Relaxed structures: SNF3

Hydrostatic pressure was applied to SNF3. The atoms and the lattice relaxed at each pressure.

SNF3 (Pnma), relaxed in HSE06+D3 (VASP) (doubtful: two programs disagree under rev-vdW-DF2):
{"group": "Pnma", "cell": {"a": 7.218, "b": 6.185, "c": 6.851}, "sites": [["F", "4c", 0.1186, 0.25, 0.2216], ["F", "8d", 0.1907, 0.5671, 0.5187], ["N", "4c", 0.027, 0.25, 0.8584], ["S", "4c", 0.1657, 0.25, 0.0015]]}

SNF3 (Pnma), relaxed in LDA (SIESTA):
{"group": "Pnma", "cell": {"a": 6.731, "b": 5.746, "c": 6.473}, "sites": [["F", "4c", 0.0919, 0.25, 0.2331], ["F", "8d", 0.1879, 0.5478, 0.5242], ["N", "4c", 0.0073, 0.25, 0.8324], ["S", "4c", 0.1536, 0.25, 0.9951]]}

SNF3 (Pnma), at 2 GPa, relaxed in HSE06+D3 (VASP) (doubtful: two programs disagree under rev-vdW-DF2):
{"group": "Pnma", "cell": {"a": 6.909, "b": 5.862, "c": 6.597}, "sites": [["F", "4c", 0.1101, 0.25, 0.2285], ["F", "8d", 0.1875, 0.5574, 0.5226], ["N", "4c", 0.0215, 0.25, 0.8506], ["S", "4c", 0.1637, 0.25, 0.0017]]}

SNF3 (Pnma), at 2 GPa, relaxed in rev-vdW-DF2 (Quantum ESPRESSO) (doubtful: two programs disagree under rev-vdW-DF2):
{"group": "Pnma", "cell": {"a": 6.947, "b": 5.889, "c": 6.601}, "sites": [["F", "4c", 0.1016, 0.25, 0.2339], ["F", "8d", 0.1882, 0.5526, 0.5258], ["N", "4c", 0.0163, 0.25, 0.8439], ["S", "4c", 0.1587, 0.25, 0.0004]]}

SNF3 (Pnma), at 2 GPa, relaxed in r2SCAN+D3(BJ) (VASP) (doubtful: two programs disagree under rev-vdW-DF2):
{"group": "Pnma", "cell": {"a": 6.796, "b": 5.798, "c": 6.488}, "sites": [["F", "4c", 0.102, 0.25, 0.2331], ["F", "8d", 0.1877, 0.5534, 0.5244], ["N", "4c", 0.0147, 0.25, 0.844], ["S", "4c", 0.159, 0.25, 0]]}

SNF3 (Pnma), at 2 GPa, relaxed in LDA (SIESTA):
{"group": "Pnma", "cell": {"a": 6.62, "b": 5.569, "c": 6.352}, "sites": [["F", "4c", 0.0863, 0.25, 0.2348], ["F", "8d", 0.1874, 0.5418, 0.5261], ["N", "4c", 0.0058, 0.25, 0.8268], ["S", "4c", 0.1524, 0.25, 0.9941]]}

SNF3 (Pnma), at 4 GPa, relaxed in HSE06+D3 (VASP) (doubtful: two programs disagree under rev-vdW-DF2):
{"group": "Pnma", "cell": {"a": 6.756, "b": 5.701, "c": 6.453}, "sites": [["F", "4c", 0.1046, 0.25, 0.2318], ["F", "8d", 0.1871, 0.5522, 0.5239], ["N", "4c", 0.0174, 0.25, 0.8456], ["S", "4c", 0.1615, 0.25, 0.0011]]}

SNF3 (Pnma), at 4 GPa, relaxed in rev-vdW-DF2 (Quantum ESPRESSO) (doubtful: two programs disagree under rev-vdW-DF2):
{"group": "Pnma", "cell": {"a": 6.792, "b": 5.715, "c": 6.459}, "sites": [["F", "4c", 0.0946, 0.25, 0.2353], ["F", "8d", 0.1881, 0.5469, 0.5267], ["N", "4c", 0.0127, 0.25, 0.8367], ["S", "4c", 0.1563, 0.25, 0.9983]]}

SNF3 (Pnma), at 4 GPa, relaxed in r2SCAN+D3(BJ) (VASP) (doubtful: two programs disagree under rev-vdW-DF2):
{"group": "Pnma", "cell": {"a": 6.67, "b": 5.648, "c": 6.371}, "sites": [["F", "4c", 0.0963, 0.25, 0.2347], ["F", "8d", 0.1875, 0.5484, 0.5255], ["N", "4c", 0.0121, 0.25, 0.8383], ["S", "4c", 0.1573, 0.25, 0.9987]]}

SNF3 (Pnma), at 4 GPa, relaxed in LDA (SIESTA):
{"group": "Pnma", "cell": {"a": 6.53, "b": 5.484, "c": 6.25}, "sites": [["F", "4c", 0.082, 0.25, 0.2365], ["F", "8d", 0.1877, 0.5387, 0.5271], ["N", "4c", 0.0035, 0.25, 0.8225], ["S", "4c", 0.151, 0.25, 0.9931]]}

SNF3 (Pnma), at 6 GPa, relaxed in HSE06+D3 (VASP) (doubtful: two programs disagree under rev-vdW-DF2):
{"group": "Pnma", "cell": {"a": 6.652, "b": 5.578, "c": 6.36}, "sites": [["F", "4c", 0.1001, 0.25, 0.2335], ["F", "8d", 0.187, 0.5481, 0.525], ["N", "4c", 0.0149, 0.25, 0.8417], ["S", "4c", 0.16, 0.25, 0.0005]]}

SNF3 (Pnma), at 6 GPa, relaxed in rev-vdW-DF2 (Quantum ESPRESSO) (doubtful: two programs disagree under rev-vdW-DF2):
{"group": "Pnma", "cell": {"a": 6.683, "b": 5.595, "c": 6.365}, "sites": [["F", "4c", 0.0896, 0.25, 0.2359], ["F", "8d", 0.1882, 0.5428, 0.5271], ["N", "4c", 0.01, 0.25, 0.8316], ["S", "4c", 0.1546, 0.25, 0.9966]]}

SNF3 (Pnma), at 6 GPa, relaxed in r2SCAN+D3(BJ) (VASP) (doubtful: two programs disagree under rev-vdW-DF2):
{"group": "Pnma", "cell": {"a": 6.578, "b": 5.545, "c": 6.285}, "sites": [["F", "4c", 0.0919, 0.25, 0.2355], ["F", "8d", 0.1876, 0.5449, 0.5261], ["N", "4c", 0.0098, 0.25, 0.8339], ["S", "4c", 0.1558, 0.25, 0.9973]]}

SNF3 (Pnma), at 6 GPa, relaxed in LDA (SIESTA):
{"group": "Pnma", "cell": {"a": 6.455, "b": 5.408, "c": 6.181}, "sites": [["F", "4c", 0.0787, 0.25, 0.2371], ["F", "8d", 0.1877, 0.5358, 0.5274], ["N", "4c", 0.0016, 0.25, 0.8191], ["S", "4c", 0.15, 0.25, 0.992]]}
